Relaxed structures from a DFT study of these cases:
- a 2-atom Ru cluster on bare α-MoO3(010)
- a single Ru adatom on bare α-MoO3(010)
- a 3-atom Ru cluster on bare α-MoO3(010)
- a 4-atom Ru cluster on bare α-MoO3(010)
- a 5-atom Ru cluster on bare α-MoO3(010)
- a 6-atom Ru cluster on bare α-MoO3(010)

They can include metastable forms and reference structures, such as a clean host or a free molecule. Learned potentials proposed many of the starting structures, and made any amorphous part.

A slab (Mo18O54Ru5, net moment 4 μB), relaxed in PBEsol with the first 27 atoms held:
77
Lattice="11.0355 0 0 0 11.7096 0 0 0 24.7" pbc="T T F"
O 2.754 3.767 2
O 6.432 3.767 2
O 10.111 3.767 2
O 2.754 7.671 2
O 6.432 7.671 2
O 10.111 7.671 2
O 2.754 11.574 2
O 6.432 11.574 2
O 10.111 11.574 2
Mo 2.754 3.602 3.657
Mo 6.432 3.602 3.657
Mo 10.111 3.602 3.657
Mo 2.754 7.505 3.657
Mo 6.432 7.505 3.657
Mo 10.111 7.505 3.657
Mo 2.754 11.408 3.657
Mo 6.432 11.408 3.657
Mo 10.111 11.408 3.657
O 2.754 1.868 3.876
O 6.432 1.868 3.876
O 10.111 1.868 3.876
O 2.754 5.771 3.876
O 6.432 5.771 3.876
O 10.111 5.771 3.876
O 2.754 9.674 3.876
O 6.432 9.674 3.876
O 10.111 9.674 3.876
O 0.91 3.885 4.231
O 4.593 3.885 4.173
O 8.276 3.886 4.23
O 0.907 7.787 4.237
O 4.593 7.79 4.16
O 8.279 7.788 4.237
O 0.91 11.69 4.193
O 4.593 11.697 4.17
O 8.276 11.69 4.192
O 2.768 -0.001 6.008
O 6.419 0.002 6.003
O 10.111 0.074 6.042
O 10.111 3.774 5.997
O 2.741 3.977 6.007
O 6.446 3.979 6.008
O 10.11 7.747 6.022
O 2.761 7.755 5.983
O 6.425 7.758 5.98
O 0.975 1.98 6.412
O 4.593 2.028 6.354
O 8.212 1.98 6.41
O 4.593 5.91 6.355
O 0.872 9.786 6.361
O 4.593 9.767 6.365
O 8.315 9.787 6.362
Mo 0.917 3.879 6.54
Mo 8.27 3.88 6.541
O 0.775 5.856 6.518
O 8.414 5.856 6.516
Mo 0.915 0.11 6.577
Mo 8.271 0.113 6.575
Mo 4.593 0.235 6.551
Mo 4.594 4.121 6.558
Mo 0.987 8.009 6.6
Mo 4.593 7.999 6.573
Mo 8.198 8.011 6.599
Ru 10.109 6.406 7.561
O 0.905 0.015 8.246
O 8.276 0.016 8.245
O 4.596 0.092 8.218
O 4.594 3.998 8.229
O 4.592 7.866 8.242
O 1 3.845 8.317
O 8.183 3.839 8.317
O 1.435 8.128 8.331
O 7.738 8.128 8.327
Ru 0.195 5.08 9.617
Ru 8.999 5.074 9.61
Ru 0.228 7.327 9.641
Ru 8.948 7.32 9.635

A slab (Mo18O54Ru5, net moment 4 μB), relaxed in rev-vdW-DF2 with the first 27 atoms held:
77
Lattice="11.0355 0 0 0 11.7096 0 0 0 24.7" pbc="T T F"
O 2.754 3.767 2
O 6.432 3.767 2
O 10.111 3.767 2
O 2.754 7.671 2
O 6.432 7.671 2
O 10.111 7.671 2
O 2.754 11.574 2
O 6.432 11.574 2
O 10.111 11.574 2
Mo 2.754 3.602 3.657
Mo 6.432 3.602 3.657
Mo 10.111 3.602 3.657
Mo 2.754 7.505 3.657
Mo 6.432 7.505 3.657
Mo 10.111 7.505 3.657
Mo 2.754 11.408 3.657
Mo 6.432 11.408 3.657
Mo 10.111 11.408 3.657
O 2.754 1.868 3.876
O 6.432 1.868 3.876
O 10.111 1.868 3.876
O 2.754 5.771 3.876
O 6.432 5.771 3.876
O 10.111 5.771 3.876
O 2.754 9.674 3.876
O 6.432 9.674 3.876
O 10.111 9.674 3.876
O 0.91 3.891 4.247
O 4.593 3.889 4.189
O 8.276 3.89 4.25
O 4.593 7.795 4.176
O 0.911 11.696 4.21
O 4.593 11.702 4.191
O 8.275 11.695 4.21
O 0.906 7.791 4.253
O 8.281 7.79 4.251
O 10.112 3.78 6.042
O 2.742 3.976 6.042
O 6.441 3.975 6.047
O 6.425 7.749 6.018
O 2.762 7.75 6.014
O 10.112 0.073 6.081
O 10.112 7.742 6.08
O 2.767 11.697 6.05
O 6.417 11.698 6.053
O 0.98 1.979 6.446
O 4.591 2.024 6.401
O 8.208 1.977 6.439
O 4.591 5.907 6.4
O 0.865 9.789 6.385
O 4.592 9.758 6.415
O 8.319 9.789 6.393
Mo 0.915 0.116 6.634
Mo 8.271 0.102 6.636
Mo 4.593 0.22 6.617
Mo 0.92 3.89 6.597
Mo 8.265 3.874 6.596
Mo 4.592 4.106 6.622
O 0.789 5.858 6.572
O 8.404 5.858 6.573
Mo 4.594 7.981 6.638
Mo 0.995 8.014 6.653
Mo 8.194 8.005 6.659
Ru 10.109 6.409 7.645
O 0.907 0.018 8.312
O 8.279 0.024 8.315
O 4.593 0.094 8.293
O 4.589 4.001 8.302
O 4.595 7.856 8.316
O 1.013 3.835 8.377
O 8.18 3.822 8.377
O 7.741 8.145 8.391
O 1.456 8.158 8.384
Ru 9.032 5.049 9.697
Ru 0.245 5.103 9.716
Ru 8.936 7.313 9.735
Ru 0.229 7.365 9.727

A slab (Mo18O54Ru6, net moment 2 μB), relaxed in r2SCAN+rVV10 with the first 27 atoms held:
78
Lattice="11.0355 0 0 0 11.7096 0 0 0 24.7" pbc="T T F"
O 2.754 3.767 2
O 6.432 3.767 2
O 10.111 3.767 2
O 2.754 7.671 2
O 6.432 7.671 2
O 10.111 7.671 2
O 2.754 11.574 2
O 6.432 11.574 2
O 10.111 11.574 2
Mo 2.754 3.602 3.657
Mo 6.432 3.602 3.657
Mo 10.111 3.602 3.657
Mo 2.754 7.505 3.657
Mo 6.432 7.505 3.657
Mo 10.111 7.505 3.657
Mo 2.754 11.408 3.657
Mo 6.432 11.408 3.657
Mo 10.111 11.408 3.657
O 2.754 1.868 3.876
O 6.432 1.868 3.876
O 10.111 1.868 3.876
O 2.754 5.771 3.876
O 6.432 5.771 3.876
O 10.111 5.771 3.876
O 2.754 9.674 3.876
O 6.432 9.674 3.876
O 10.111 9.674 3.876
O 0.915 3.897 4.109
O 0.915 7.794 4.171
O 4.599 7.795 4.205
O 8.265 7.792 4.207
O 0.914 11.701 4.169
O 4.598 11.692 4.221
O 8.265 11.691 4.223
O 4.614 3.901 4.278
O 8.252 3.899 4.28
O 2.704 3.876 5.918
O 10.165 3.877 5.917
O 2.753 0.075 5.986
O 10.111 0.066 5.988
O 2.744 7.806 6.01
O 10.127 7.819 6.013
O 6.427 7.942 6.03
O 6.427 11.562 5.996
O 6.434 3.848 6.104
O 0.924 2.035 6.339
O 4.677 5.907 6.296
O 8.2 5.909 6.301
O 0.923 9.843 6.339
O 4.714 1.947 6.38
O 8.15 1.94 6.388
O 0.918 5.903 6.386
O 8.349 9.83 6.445
Mo 0.91 0.273 6.547
Mo 4.494 4.198 6.541
Mo 8.374 4.194 6.538
O 4.514 9.836 6.45
Mo 8.266 0.05 6.568
Mo 4.588 0.066 6.568
Mo 0.915 4.149 6.593
Mo 4.592 8.017 6.573
Mo 8.269 8.002 6.575
Mo 0.913 8.082 6.569
Ru 6.43 2.335 7.506
O 0.91 0.134 8.214
O 3.678 4.338 8.21
O 9.194 4.331 8.208
O 4.626 7.812 8.23
O 8.241 7.814 8.233
O 0.912 7.959 8.235
O 4.375 0.019 8.346
O 8.478 0.006 8.346
O 0.918 3.966 8.251
Ru 7.701 3.651 9.149
Ru 5.172 3.662 9.153
Ru 5.269 1.331 9.523
Ru 7.585 1.321 9.521
Ru 6.434 2.969 11.098

A slab (Mo18O54Ru6, net moment 4 μB), relaxed in r2SCAN+rVV10 with the first 27 atoms held:
78
Lattice="11.0355 0 0 0 11.7096 0 0 0 24.7" pbc="T T F"
O 2.754 3.767 2
O 6.432 3.767 2
O 10.111 3.767 2
O 2.754 7.671 2
O 6.432 7.671 2
O 10.111 7.671 2
O 2.754 11.574 2
O 6.432 11.574 2
O 10.111 11.574 2
Mo 2.754 3.602 3.657
Mo 6.432 3.602 3.657
Mo 10.111 3.602 3.657
Mo 2.754 7.505 3.657
Mo 6.432 7.505 3.657
Mo 10.111 7.505 3.657
Mo 2.754 11.408 3.657
Mo 6.432 11.408 3.657
Mo 10.111 11.408 3.657
O 2.754 1.868 3.876
O 6.432 1.868 3.876
O 10.111 1.868 3.876
O 2.754 5.771 3.876
O 6.432 5.771 3.876
O 10.111 5.771 3.876
O 2.754 9.674 3.876
O 6.432 9.674 3.876
O 10.111 9.674 3.876
O 4.604 3.885 4.217
O 8.288 3.909 4.249
O 0.913 7.773 4.226
O 4.589 7.779 4.185
O 8.276 7.792 4.197
O 4.59 11.702 4.222
O 8.297 11.701 4.191
O 0.884 3.886 4.255
O 0.895 11.688 4.262
O 2.753 3.98 5.759
O 6.455 11.698 5.821
O 2.764 11.694 5.851
O 6.45 3.906 5.961
O 2.738 7.825 6.044
O 6.468 7.803 6.017
O 10.084 7.844 6.066
O 10.094 0.035 6.233
O 10.075 3.856 6.227
O 4.586 5.898 6.244
O 4.628 9.735 6.234
O 8.206 1.989 6.31
O 4.554 1.99 6.392
Mo 4.543 4.132 6.435
O 1.005 2.018 6.459
O 0.902 5.825 6.494
O 8.281 5.893 6.495
Mo 4.582 7.88 6.549
O 0.938 9.794 6.455
O 8.226 9.872 6.489
Mo 4.627 11.58 6.494
Mo 8.207 0.279 6.625
Mo 1.023 4.042 6.602
Mo 8.255 4.149 6.572
Mo 0.917 7.893 6.623
Mo 8.259 8.097 6.615
Mo 0.992 11.661 6.607
Ru 4.065 1.67 8.222
O 7.888 3.797 8.246
O 4.534 7.829 8.215
O 4.933 4.279 8.318
O 1.022 7.837 8.287
O 8.23 7.908 8.275
O 8.241 0.294 8.448
Ru 1.628 1.755 8.35
Ru 2.974 3.911 8.412
Ru 6.279 0.229 8.527
O 0.974 3.851 8.493
O 4.625 10.868 8.497
O 0.738 11.596 8.524
Ru 2.743 11.344 8.585
Ru 6.195 2.64 8.912

A slab (Mo18O54Ru6, net moment 4 μB), relaxed in r2SCAN+rVV10 with the first 27 atoms held:
78
Lattice="11.0355 0 0 0 11.7096 0 0 0 24.7" pbc="T T F"
O 2.754 3.767 2
O 6.432 3.767 2
O 10.111 3.767 2
O 2.754 7.671 2
O 6.432 7.671 2
O 10.111 7.671 2
O 2.754 11.574 2
O 6.432 11.574 2
O 10.111 11.574 2
Mo 2.754 3.602 3.657
Mo 6.432 3.602 3.657
Mo 10.111 3.602 3.657
Mo 2.754 7.505 3.657
Mo 6.432 7.505 3.657
Mo 10.111 7.505 3.657
Mo 2.754 11.408 3.657
Mo 6.432 11.408 3.657
Mo 10.111 11.408 3.657
O 2.754 1.868 3.876
O 6.432 1.868 3.876
O 10.111 1.868 3.876
O 2.754 5.771 3.876
O 6.432 5.771 3.876
O 10.111 5.771 3.876
O 2.754 9.674 3.876
O 6.432 9.674 3.876
O 10.111 9.674 3.876
O 4.601 3.886 4.189
O 0.912 7.787 4.219
O 4.588 7.795 4.181
O 8.277 7.799 4.191
O 4.593 11.687 4.215
O 8.291 11.704 4.2
O 0.886 3.883 4.263
O 8.298 3.914 4.252
O 0.892 11.684 4.282
O 2.782 3.948 5.809
O 2.767 11.615 5.838
O 6.447 3.921 5.905
O 6.461 11.678 5.869
O 6.47 7.809 6.016
O 10.029 0.021 6.146
O 2.736 7.815 6.055
O 10.082 7.812 6.056
O 10.077 3.851 6.224
O 4.603 5.903 6.219
O 4.481 1.938 6.297
O 8.226 1.997 6.269
O 4.65 9.748 6.313
O 0.993 1.947 6.413
O 0.917 5.841 6.434
Mo 4.575 4.114 6.511
Mo 8.257 4.154 6.526
O 8.281 5.895 6.465
O 0.866 9.788 6.462
O 8.254 9.861 6.481
Mo 0.982 11.562 6.544
Mo 4.6 11.596 6.541
Mo 8.233 0.281 6.552
Mo 1.025 3.972 6.586
Mo 0.908 7.732 6.618
Mo 4.582 7.853 6.566
Mo 8.26 8.09 6.609
Ru 3.943 1.978 8.111
O 7.821 3.811 8.2
O 4.533 7.782 8.23
O 7.906 0.293 8.308
Ru 1.519 2.107 8.307
O 1.005 7.831 8.28
O 8.235 7.886 8.268
O 0.632 0.161 8.418
O 4.759 4.657 8.424
O 0.85 4.074 8.513
Ru 2.852 4.213 8.497
O 4.439 11.005 8.517
Ru 2.61 11.602 8.491
Ru 5.949 0.56 8.715
Ru 5.981 3.078 8.851

A slab (Mo18O54Ru6), relaxed in r2SCAN+rVV10 with the first 27 atoms held:
78
Lattice="11.0355 0 0 0 11.7096 0 0 0 24.7" pbc="T T F"
O 2.754 3.767 2
O 6.432 3.767 2
O 10.111 3.767 2
O 2.754 7.671 2
O 6.432 7.671 2
O 10.111 7.671 2
O 2.754 11.574 2
O 6.432 11.574 2
O 10.111 11.574 2
Mo 2.754 3.602 3.657
Mo 6.432 3.602 3.657
Mo 10.111 3.602 3.657
Mo 2.754 7.505 3.657
Mo 6.432 7.505 3.657
Mo 10.111 7.505 3.657
Mo 2.754 11.408 3.657
Mo 6.432 11.408 3.657
Mo 10.111 11.408 3.657
O 2.754 1.868 3.876
O 6.432 1.868 3.876
O 10.111 1.868 3.876
O 2.754 5.771 3.876
O 6.432 5.771 3.876
O 10.111 5.771 3.876
O 2.754 9.674 3.876
O 6.432 9.674 3.876
O 10.111 9.674 3.876
O 0.915 3.9 4.172
O 4.594 3.889 4.17
O 8.271 3.888 4.169
O 0.915 7.792 4.178
O 4.605 7.794 4.249
O 8.26 7.793 4.248
O 0.915 11.691 4.192
O 4.593 11.661 4.238
O 8.271 11.661 4.236
O 6.433 0.02 5.998
O 2.722 3.899 6.002
O 6.433 3.866 6.02
O 10.142 3.897 6.001
O 2.762 7.826 6.021
O 10.101 7.826 6.019
O 6.434 7.751 6.106
O 2.749 11.636 6.057
O 10.116 11.637 6.056
O 4.553 1.974 6.258
O 8.312 1.973 6.256
O 4.566 5.812 6.264
O 8.301 5.811 6.265
O 0.914 9.778 6.349
O 0.915 1.971 6.374
O 0.914 5.931 6.355
Mo 4.596 0.082 6.571
Mo 8.268 0.082 6.57
Mo 0.915 0.22 6.586
Mo 4.593 3.827 6.553
Mo 8.274 3.825 6.553
Mo 0.915 4.155 6.561
Mo 4.574 7.611 6.565
Mo 8.293 7.608 6.565
Mo 0.915 8.028 6.58
O 4.627 9.721 6.78
O 8.239 9.724 6.782
O 4.622 3.896 8.219
O 8.243 3.893 8.219
O 0.915 3.997 8.225
O 0.914 0.053 8.253
O 4.604 0.52 8.315
O 8.258 0.522 8.314
O 4.513 7.42 8.311
O 8.357 7.42 8.312
O 0.915 7.902 8.25
Ru 5.314 10.386 8.605
Ru 7.551 10.388 8.603
Ru 5.298 8.349 9.868
Ru 7.57 8.35 9.866
Ru 5.298 10.334 11.043
Ru 7.57 10.336 11.042

A slab (Mo18O54Ru6, net moment 2 μB), relaxed in PBEsol with the first 27 atoms held:
78
Lattice="11.0355 0 0 0 11.7096 0 0 0 24.7" pbc="T T F"
O 2.754 3.767 2
O 6.432 3.767 2
O 10.111 3.767 2
O 2.754 7.671 2
O 6.432 7.671 2
O 10.111 7.671 2
O 2.754 11.574 2
O 6.432 11.574 2
O 10.111 11.574 2
Mo 2.754 3.602 3.657
Mo 6.432 3.602 3.657
Mo 10.111 3.602 3.657
Mo 2.754 7.505 3.657
Mo 6.432 7.505 3.657
Mo 10.111 7.505 3.657
Mo 2.754 11.408 3.657
Mo 6.432 11.408 3.657
Mo 10.111 11.408 3.657
O 2.754 1.868 3.876
O 6.432 1.868 3.876
O 10.111 1.868 3.876
O 2.754 5.771 3.876
O 6.432 5.771 3.876
O 10.111 5.771 3.876
O 2.754 9.674 3.876
O 6.432 9.674 3.876
O 10.111 9.674 3.876
O 4.599 3.883 4.17
O 0.91 7.771 4.218
O 4.59 7.78 4.18
O 8.28 7.789 4.191
O 4.589 11.682 4.219
O 8.3 11.694 4.194
O 0.881 3.884 4.286
O 8.301 3.915 4.268
O 0.889 11.682 4.272
O 2.787 4.005 5.781
O 2.755 11.663 5.833
O 6.442 11.669 5.817
O 6.429 3.909 5.866
O 6.473 7.826 6.018
O 2.74 7.791 6.056
O 10.086 7.853 6.066
O 10.066 3.852 6.249
O 10.108 0.045 6.307
O 4.459 1.96 6.266
O 8.217 1.976 6.256
O 4.633 5.881 6.274
O 4.602 9.716 6.287
O 1.034 2.012 6.436
Mo 4.582 4.08 6.507
Mo 8.236 4.133 6.506
O 0.88 5.835 6.477
O 8.271 5.885 6.496
O 0.936 9.776 6.482
O 8.242 9.887 6.535
Mo 4.602 11.548 6.468
Mo 8.175 0.273 6.626
Mo 1.016 4.049 6.552
Mo 4.592 7.816 6.56
Mo 0.916 7.879 6.619
Mo 8.264 8.093 6.617
Mo 0.975 11.646 6.61
Ru 3.965 1.783 8.066
O 7.662 3.755 8.151
O 4.565 7.803 8.231
Ru 1.557 1.766 8.305
O 1.005 7.795 8.287
O 8.236 7.878 8.276
Ru 2.823 3.967 8.427
O 4.698 4.504 8.433
O 8.178 0.374 8.463
Ru 6.255 0.483 8.474
O 0.847 3.773 8.457
O 4.707 11.021 8.497
Ru 2.799 11.403 8.563
O 0.814 11.585 8.562
Ru 5.937 2.882 8.759

A slab (Mo18O54Ru6, net moment 2 μB), relaxed in rev-vdW-DF2 with the first 27 atoms held:
78
Lattice="11.0355 0 0 0 11.7096 0 0 0 24.7" pbc="T T F"
O 2.754 3.767 2
O 6.432 3.767 2
O 10.111 3.767 2
O 2.754 7.671 2
O 6.432 7.671 2
O 10.111 7.671 2
O 2.754 11.574 2
O 6.432 11.574 2
O 10.111 11.574 2
Mo 2.754 3.602 3.657
Mo 6.432 3.602 3.657
Mo 10.111 3.602 3.657
Mo 2.754 7.505 3.657
Mo 6.432 7.505 3.657
Mo 10.111 7.505 3.657
Mo 2.754 11.408 3.657
Mo 6.432 11.408 3.657
Mo 10.111 11.408 3.657
O 2.754 1.868 3.876
O 6.432 1.868 3.876
O 10.111 1.868 3.876
O 2.754 5.771 3.876
O 6.432 5.771 3.876
O 10.111 5.771 3.876
O 2.754 9.674 3.876
O 6.432 9.674 3.876
O 10.111 9.674 3.876
O 4.6 3.884 4.187
O 0.912 7.777 4.237
O 4.59 7.783 4.203
O 8.277 7.795 4.206
O 4.589 11.69 4.232
O 8.299 11.698 4.207
O 0.881 3.886 4.298
O 8.3 3.919 4.278
O 0.891 11.688 4.282
O 2.782 3.987 5.813
O 6.442 11.667 5.85
O 6.432 3.897 5.913
O 2.756 11.663 5.872
O 2.738 7.783 6.088
O 6.475 7.815 6.059
O 10.083 7.845 6.107
O 10.11 0.046 6.32
O 4.474 1.956 6.335
O 8.206 1.976 6.289
O 10.062 3.839 6.287
O 4.626 5.877 6.289
O 4.606 9.71 6.303
O 1.038 2.009 6.491
Mo 4.575 4.077 6.548
O 0.877 5.835 6.505
O 8.271 5.884 6.546
O 0.933 9.773 6.504
Mo 4.608 11.547 6.519
Mo 1.014 4.04 6.604
Mo 8.232 4.124 6.571
Mo 4.59 7.814 6.606
O 8.24 9.884 6.568
Mo 8.181 0.267 6.67
Mo 0.915 7.866 6.67
Mo 8.262 8.084 6.679
Mo 0.977 11.639 6.655
Ru 3.973 1.773 8.155
O 7.701 3.751 8.233
O 1.013 7.805 8.348
O 4.555 7.8 8.285
Ru 1.544 1.764 8.39
O 8.23 7.889 8.35
O 8.218 0.363 8.512
O 0.842 3.808 8.518
Ru 2.836 3.983 8.495
O 4.742 4.501 8.47
O 4.699 10.976 8.543
Ru 6.272 0.435 8.552
Ru 2.781 11.38 8.639
O 0.776 11.564 8.607
Ru 5.96 2.849 8.873

A slab (Mo18O54Ru6), relaxed in PBEsol with the first 27 atoms held:
78
Lattice="11.0355 0 0 0 11.7096 0 0 0 24.7" pbc="T T F"
O 2.754 3.767 2
O 6.432 3.767 2
O 10.111 3.767 2
O 2.754 7.671 2
O 6.432 7.671 2
O 10.111 7.671 2
O 2.754 11.574 2
O 6.432 11.574 2
O 10.111 11.574 2
Mo 2.754 3.602 3.657
Mo 6.432 3.602 3.657
Mo 10.111 3.602 3.657
Mo 2.754 7.505 3.657
Mo 6.432 7.505 3.657
Mo 10.111 7.505 3.657
Mo 2.754 11.408 3.657
Mo 6.432 11.408 3.657
Mo 10.111 11.408 3.657
O 2.754 1.868 3.876
O 6.432 1.868 3.876
O 10.111 1.868 3.876
O 2.754 5.771 3.876
O 6.432 5.771 3.876
O 10.111 5.771 3.876
O 2.754 9.674 3.876
O 6.432 9.674 3.876
O 10.111 9.674 3.876
O 0.915 3.896 4.167
O 4.593 3.887 4.162
O 8.271 3.886 4.161
O 0.915 7.788 4.171
O 4.602 7.791 4.247
O 8.263 7.791 4.247
O 0.915 11.686 4.187
O 4.592 11.661 4.234
O 8.273 11.661 4.234
O 6.432 0.027 5.983
O 2.725 3.897 5.998
O 6.432 3.871 6.017
O 10.139 3.897 5.998
O 2.768 7.834 6.019
O 10.097 7.833 6.019
O 6.432 7.747 6.066
O 2.756 11.637 6.059
O 10.108 11.635 6.059
O 4.556 1.973 6.253
O 8.308 1.973 6.253
O 4.569 5.803 6.291
O 8.297 5.802 6.29
O 0.917 1.959 6.374
O 0.917 5.925 6.357
O 0.915 9.772 6.36
Mo 4.592 3.849 6.545
Mo 8.273 3.849 6.545
Mo 4.577 7.626 6.543
Mo 8.287 7.626 6.543
Mo 4.597 0.103 6.559
Mo 8.268 0.103 6.558
Mo 0.915 0.195 6.582
Mo 0.914 4.132 6.553
Mo 0.914 8.002 6.573
O 4.641 9.732 6.793
O 8.222 9.731 6.792
O 4.616 3.889 8.217
O 8.248 3.888 8.217
O 0.915 3.981 8.22
O 0.915 7.88 8.246
O 0.915 0.039 8.253
O 4.6 0.524 8.317
O 8.265 0.523 8.316
O 4.552 7.461 8.302
O 8.313 7.462 8.302
Ru 5.321 10.413 8.586
Ru 7.544 10.413 8.585
Ru 5.303 8.371 9.846
Ru 7.563 8.371 9.846
Ru 5.319 10.331 11.045
Ru 7.546 10.331 11.045

A slab (Mo18O54Ru6), relaxed in rev-vdW-DF2 with the first 27 atoms held:
78
Lattice="11.0355 0 0 0 11.7096 0 0 0 24.7" pbc="T T F"
O 2.754 3.767 2
O 6.432 3.767 2
O 10.111 3.767 2
O 2.754 7.671 2
O 6.432 7.671 2
O 10.111 7.671 2
O 2.754 11.574 2
O 6.432 11.574 2
O 10.111 11.574 2
Mo 2.754 3.602 3.657
Mo 6.432 3.602 3.657
Mo 10.111 3.602 3.657
Mo 2.754 7.505 3.657
Mo 6.432 7.505 3.657
Mo 10.111 7.505 3.657
Mo 2.754 11.408 3.657
Mo 6.432 11.408 3.657
Mo 10.111 11.408 3.657
O 2.754 1.868 3.876
O 6.432 1.868 3.876
O 10.111 1.868 3.876
O 2.754 5.771 3.876
O 6.432 5.771 3.876
O 10.111 5.771 3.876
O 2.754 9.674 3.876
O 6.432 9.674 3.876
O 10.111 9.674 3.876
O 0.915 3.901 4.184
O 4.593 3.891 4.182
O 8.271 3.891 4.181
O 0.915 7.792 4.188
O 0.915 11.691 4.206
O 4.602 7.797 4.264
O 8.262 7.796 4.264
O 4.592 11.663 4.251
O 8.272 11.663 4.251
O 6.432 0.013 6.032
O 2.723 3.893 6.04
O 10.142 3.893 6.039
O 6.432 3.87 6.051
O 2.766 7.834 6.059
O 6.432 7.759 6.11
O 10.099 7.834 6.059
O 2.756 11.627 6.102
O 10.109 11.627 6.102
O 4.558 1.97 6.288
O 8.307 1.97 6.288
O 4.566 5.803 6.316
O 8.299 5.803 6.316
O 0.915 1.958 6.424
O 0.915 5.927 6.404
O 0.915 9.774 6.405
Mo 4.595 0.104 6.62
Mo 8.271 0.104 6.62
Mo 0.915 0.185 6.646
Mo 4.592 3.857 6.6
Mo 8.272 3.857 6.6
Mo 0.914 4.124 6.616
Mo 4.576 7.634 6.6
Mo 8.289 7.634 6.599
Mo 0.914 7.996 6.638
O 4.636 9.729 6.859
O 8.229 9.728 6.859
O 0.915 0.043 8.328
O 4.622 3.89 8.28
O 8.243 3.89 8.28
O 0.914 3.987 8.293
O 0.914 7.887 8.32
O 4.582 0.533 8.383
O 8.283 0.533 8.383
O 4.549 7.439 8.363
O 8.315 7.439 8.363
Ru 5.315 10.407 8.678
Ru 7.551 10.407 8.678
Ru 5.295 8.35 9.94
Ru 7.572 8.35 9.94
Ru 5.31 10.323 11.15
Ru 7.555 10.323 11.15
